Relaxed structures from a DFT study of COOH adsorbed on Cu(111)

They can include metastable forms and reference structures, such as a clean host or a free molecule. Learned potentials proposed many of the starting structures, and made any amorphous part.

A slab (CCu64HO2), relaxed in rev-vdW-DF2 with the first 32 atoms held:
68
Lattice="10.2041 0 0 -5.102 8.837 0 0 0 22.5" pbc="T T F"
Cu 1.276 0.736 6
Cu 3.826 0.736 6
Cu 6.378 0.736 6
Cu 8.929 0.736 6
Cu 0 2.946 6
Cu 2.551 2.946 6
Cu 5.102 2.946 6
Cu 7.653 2.946 6
Cu -1.276 5.155 6
Cu 1.275 5.155 6
Cu 3.826 5.155 6
Cu 6.378 5.155 6
Cu -2.551 7.364 6
Cu 0 7.364 6
Cu 2.551 7.364 6
Cu 5.102 7.364 6
Cu 0 0 8.083
Cu 2.551 0 8.083
Cu 5.102 0 8.083
Cu 7.653 0 8.083
Cu -1.276 2.209 8.083
Cu 1.275 2.209 8.083
Cu 3.826 2.209 8.083
Cu 6.378 2.209 8.083
Cu -2.551 4.418 8.083
Cu 0 4.418 8.083
Cu 2.551 4.418 8.083
Cu 5.102 4.418 8.083
Cu -3.827 6.628 8.083
Cu -1.276 6.628 8.083
Cu 1.276 6.628 8.083
Cu 3.826 6.628 8.083
Cu -0.035 1.491 10.147
Cu 2.519 1.49 10.149
Cu 5.076 1.49 10.144
Cu 1.24 3.7 10.146
Cu 3.799 3.7 10.147
Cu -0.034 5.907 10.14
Cu 2.518 5.91 10.14
Cu -3.859 8.118 10.146
Cu -1.306 8.116 10.143
Cu 1.245 8.12 10.141
Cu 3.79 8.116 10.137
Cu 7.617 1.509 10.161
Cu -1.323 3.689 10.158
Cu 6.355 3.708 10.183
Cu -2.595 5.897 10.173
Cu 5.087 5.898 10.177
Cu 6.329 0.734 12.198
Cu 8.899 0.737 12.195
Cu 1.237 0.761 12.212
Cu 3.783 0.752 12.21
Cu 5.035 2.936 12.183
Cu -0.025 2.96 12.201
Cu 2.507 2.966 12.21
Cu -1.279 5.185 12.18
Cu 1.238 5.176 12.208
Cu 3.758 5.177 12.193
Cu -2.581 7.411 12.193
Cu -0.039 7.383 12.206
Cu 2.506 7.385 12.206
Cu 5.048 7.409 12.2
Cu 7.632 2.923 12.295
Cu 6.307 5.234 12.295
C 7.226 3.537 14.1
O 6.646 4.628 14.264
H 7.978 2.03 14.952
O 7.529 2.857 15.219

A slab (CCu64HO2), relaxed in rev-vdW-DF2 with the first 32 atoms held:
68
Lattice="10.2041 0 0 -5.102 8.837 0 0 0 22.5" pbc="T T F"
Cu 1.276 0.736 6
Cu 3.826 0.736 6
Cu 6.378 0.736 6
Cu 8.929 0.736 6
Cu 0 2.946 6
Cu 2.551 2.946 6
Cu 5.102 2.946 6
Cu 7.653 2.946 6
Cu -1.276 5.155 6
Cu 1.275 5.155 6
Cu 3.826 5.155 6
Cu 6.378 5.155 6
Cu -2.551 7.364 6
Cu 0 7.364 6
Cu 2.551 7.364 6
Cu 5.102 7.364 6
Cu 0 0 8.083
Cu 2.551 0 8.083
Cu 5.102 0 8.083
Cu 7.653 0 8.083
Cu -1.276 2.209 8.083
Cu 1.275 2.209 8.083
Cu 3.826 2.209 8.083
Cu 6.378 2.209 8.083
Cu -2.551 4.418 8.083
Cu 0 4.418 8.083
Cu 2.551 4.418 8.083
Cu 5.102 4.418 8.083
Cu -3.827 6.628 8.083
Cu -1.276 6.628 8.083
Cu 1.276 6.628 8.083
Cu 3.826 6.628 8.083
Cu -0.03 1.489 10.143
Cu 2.521 1.492 10.141
Cu 5.065 1.489 10.136
Cu 7.621 1.49 10.145
Cu -1.307 3.7 10.149
Cu 1.25 3.7 10.144
Cu 6.342 3.701 10.146
Cu -2.586 5.91 10.146
Cu -0.027 5.91 10.147
Cu -3.861 8.116 10.14
Cu -1.309 8.12 10.14
Cu 3.791 3.719 10.161
Cu 2.53 5.918 10.184
Cu 5.055 5.899 10.158
Cu 1.261 8.107 10.177
Cu 3.783 8.107 10.173
Cu 1.238 0.756 12.206
Cu 3.782 0.758 12.206
Cu 6.324 0.783 12.2
Cu 8.899 0.785 12.193
Cu 2.503 2.944 12.198
Cu 5.072 2.948 12.195
Cu -0.043 2.963 12.21
Cu 7.615 2.971 12.212
Cu 1.21 5.146 12.183
Cu -1.318 5.176 12.209
Cu 6.354 5.17 12.201
Cu -2.588 7.385 12.208
Cu -0.068 7.386 12.193
Cu 5.099 7.396 12.18
Cu 3.806 5.134 12.296
Cu 2.481 7.445 12.295
C 3.416 5.756 14.102
O 2.828 6.844 14.265
H 4.185 4.259 14.953
O 3.735 5.085 15.221

A slab (CCu64HO2), relaxed in rev-vdW-DF2 with the first 32 atoms held:
68
Lattice="10.2041 0 0 -5.102 8.837 0 0 0 22.5" pbc="T T F"
Cu 1.276 0.736 6
Cu 3.826 0.736 6
Cu 6.378 0.736 6
Cu 8.929 0.736 6
Cu 0 2.946 6
Cu 2.551 2.946 6
Cu 5.102 2.946 6
Cu 7.653 2.946 6
Cu -1.276 5.155 6
Cu 1.275 5.155 6
Cu 3.826 5.155 6
Cu 6.378 5.155 6
Cu -2.551 7.364 6
Cu 0 7.364 6
Cu 2.551 7.364 6
Cu 5.102 7.364 6
Cu 0 0 8.083
Cu 2.551 0 8.083
Cu 5.102 0 8.083
Cu 7.653 0 8.083
Cu -1.276 2.209 8.083
Cu 1.275 2.209 8.083
Cu 3.826 2.209 8.083
Cu 6.378 2.209 8.083
Cu -2.551 4.418 8.083
Cu 0 4.418 8.083
Cu 2.551 4.418 8.083
Cu 5.102 4.418 8.083
Cu -3.827 6.628 8.083
Cu -1.276 6.628 8.083
Cu 1.276 6.628 8.083
Cu 3.826 6.628 8.083
Cu -0.03 1.49 10.148
Cu 2.523 1.49 10.142
Cu 5.072 1.493 10.139
Cu 7.621 1.492 10.145
Cu -1.309 3.703 10.149
Cu 1.245 3.701 10.144
Cu -0.033 5.913 10.138
Cu -3.854 8.113 10.144
Cu -1.308 8.116 10.142
Cu 1.242 8.118 10.139
Cu 3.797 8.114 10.145
Cu 3.8 3.716 10.172
Cu 6.348 3.717 10.157
Cu -2.601 5.902 10.166
Cu 2.538 5.9 10.175
Cu 5.07 5.895 10.184
Cu 1.24 0.763 12.209
Cu 3.791 0.759 12.205
Cu 6.341 0.756 12.207
Cu 8.891 0.76 12.209
Cu 2.496 2.947 12.192
Cu 5.073 2.931 12.177
Cu -0.037 2.963 12.21
Cu 7.63 2.953 12.2
Cu -1.289 5.178 12.2
Cu 1.211 5.177 12.199
Cu -2.575 7.407 12.2
Cu -0.04 7.392 12.204
Cu 2.499 7.41 12.193
Cu 5.075 7.424 12.18
Cu 3.721 5.177 12.295
Cu 6.39 5.177 12.293
C 5.674 5.157 14.097
O 4.431 5.148 14.277
O 6.468 5.162 15.176
H 5.887 5.16 15.976

A slab (CCu64HO2), relaxed in rev-vdW-DF2 with the first 32 atoms held:
68
Lattice="10.2041 0 0 -5.102 8.837 0 0 0 22.5" pbc="T T F"
Cu 1.276 0.736 6
Cu 3.826 0.736 6
Cu 6.378 0.736 6
Cu 8.929 0.736 6
Cu 0 2.946 6
Cu 2.551 2.946 6
Cu 5.102 2.946 6
Cu 7.653 2.946 6
Cu -1.276 5.155 6
Cu 1.275 5.155 6
Cu 3.826 5.155 6
Cu 6.378 5.155 6
Cu -2.551 7.364 6
Cu 0 7.364 6
Cu 2.551 7.364 6
Cu 5.102 7.364 6
Cu 0 0 8.083
Cu 2.551 0 8.083
Cu 5.102 0 8.083
Cu 7.653 0 8.083
Cu -1.276 2.209 8.083
Cu 1.275 2.209 8.083
Cu 3.826 2.209 8.083
Cu 6.378 2.209 8.083
Cu -2.551 4.418 8.083
Cu 0 4.418 8.083
Cu 2.551 4.418 8.083
Cu 5.102 4.418 8.083
Cu -3.827 6.628 8.083
Cu -1.276 6.628 8.083
Cu 1.276 6.628 8.083
Cu 3.826 6.628 8.083
Cu 2.52 1.493 10.139
Cu 5.072 1.489 10.141
Cu -1.305 3.7 10.146
Cu 1.248 3.699 10.139
Cu 3.792 3.703 10.144
Cu 6.345 3.698 10.141
Cu -2.582 5.909 10.147
Cu 5.066 5.909 10.142
Cu -3.861 8.12 10.145
Cu -1.305 8.119 10.145
Cu -0.047 1.483 10.176
Cu 7.635 1.479 10.171
Cu -0.027 5.91 10.151
Cu 2.517 5.927 10.168
Cu 1.259 8.109 10.158
Cu 3.784 8.126 10.18
Cu 1.267 0.76 12.193
Cu 3.786 0.759 12.206
Cu 6.306 0.767 12.178
Cu -0.025 2.99 12.203
Cu 2.518 2.965 12.206
Cu 5.064 2.966 12.202
Cu 7.61 2.993 12.193
Cu -1.318 5.179 12.212
Cu 1.224 5.152 12.201
Cu 3.798 5.157 12.202
Cu 6.343 5.171 12.209
Cu -2.585 7.384 12.208
Cu -0.058 7.378 12.201
Cu 5.096 7.36 12.178
Cu 8.934 0.815 12.289
Cu 2.489 7.34 12.291
C 2.807 7.99 14.09
O 8.542 0.222 14.267
O 2.378 7.324 15.171
H 2.659 7.833 15.969

A slab (CCu64HO2), relaxed in rev-vdW-DF2 with the first 32 atoms held:
68
Lattice="10.2041 0 0 -5.102 8.837 0 0 0 22.5" pbc="T T F"
Cu 1.276 0.736 6
Cu 3.826 0.736 6
Cu 6.378 0.736 6
Cu 8.929 0.736 6
Cu 0 2.946 6
Cu 2.551 2.946 6
Cu 5.102 2.946 6
Cu 7.653 2.946 6
Cu -1.276 5.155 6
Cu 1.275 5.155 6
Cu 3.826 5.155 6
Cu 6.378 5.155 6
Cu -2.551 7.364 6
Cu 0 7.364 6
Cu 2.551 7.364 6
Cu 5.102 7.364 6
Cu 0 0 8.083
Cu 2.551 0 8.083
Cu 5.102 0 8.083
Cu 7.653 0 8.083
Cu -1.276 2.209 8.083
Cu 1.275 2.209 8.083
Cu 3.826 2.209 8.083
Cu 6.378 2.209 8.083
Cu -2.551 4.418 8.083
Cu 0 4.418 8.083
Cu 2.551 4.418 8.083
Cu 5.102 4.418 8.083
Cu -3.827 6.628 8.083
Cu -1.276 6.628 8.083
Cu 1.276 6.628 8.083
Cu 3.826 6.628 8.083
Cu -0.031 1.491 10.148
Cu 2.521 1.492 10.145
Cu 5.069 1.496 10.146
Cu 7.621 1.49 10.144
Cu -1.305 3.701 10.146
Cu -0.029 5.913 10.142
Cu -3.86 8.116 10.148
Cu -1.305 8.12 10.142
Cu 1.246 8.116 10.148
Cu 3.794 8.113 10.145
Cu 1.249 3.703 10.15
Cu 3.791 3.717 10.161
Cu 6.342 3.711 10.161
Cu -2.595 5.906 10.164
Cu 2.539 5.9 10.169
Cu 5.067 5.9 10.171
Cu 1.237 0.758 12.211
Cu 3.788 0.757 12.209
Cu 6.339 0.761 12.206
Cu 8.89 0.761 12.209
Cu 5.059 2.949 12.19
Cu -0.038 2.962 12.21
Cu 2.499 2.952 12.199
Cu 7.628 2.956 12.197
Cu -1.299 5.177 12.202
Cu 1.216 5.175 12.198
Cu -2.579 7.402 12.197
Cu -0.038 7.39 12.206
Cu 2.507 7.402 12.204
Cu 5.061 7.411 12.188
Cu 3.774 5.174 12.311
Cu 6.384 5.178 12.252
C 4.176 5.186 14.231
O 5.572 5.238 14.434
O 3.443 5.14 15.184
H 5.76 5.22 15.405
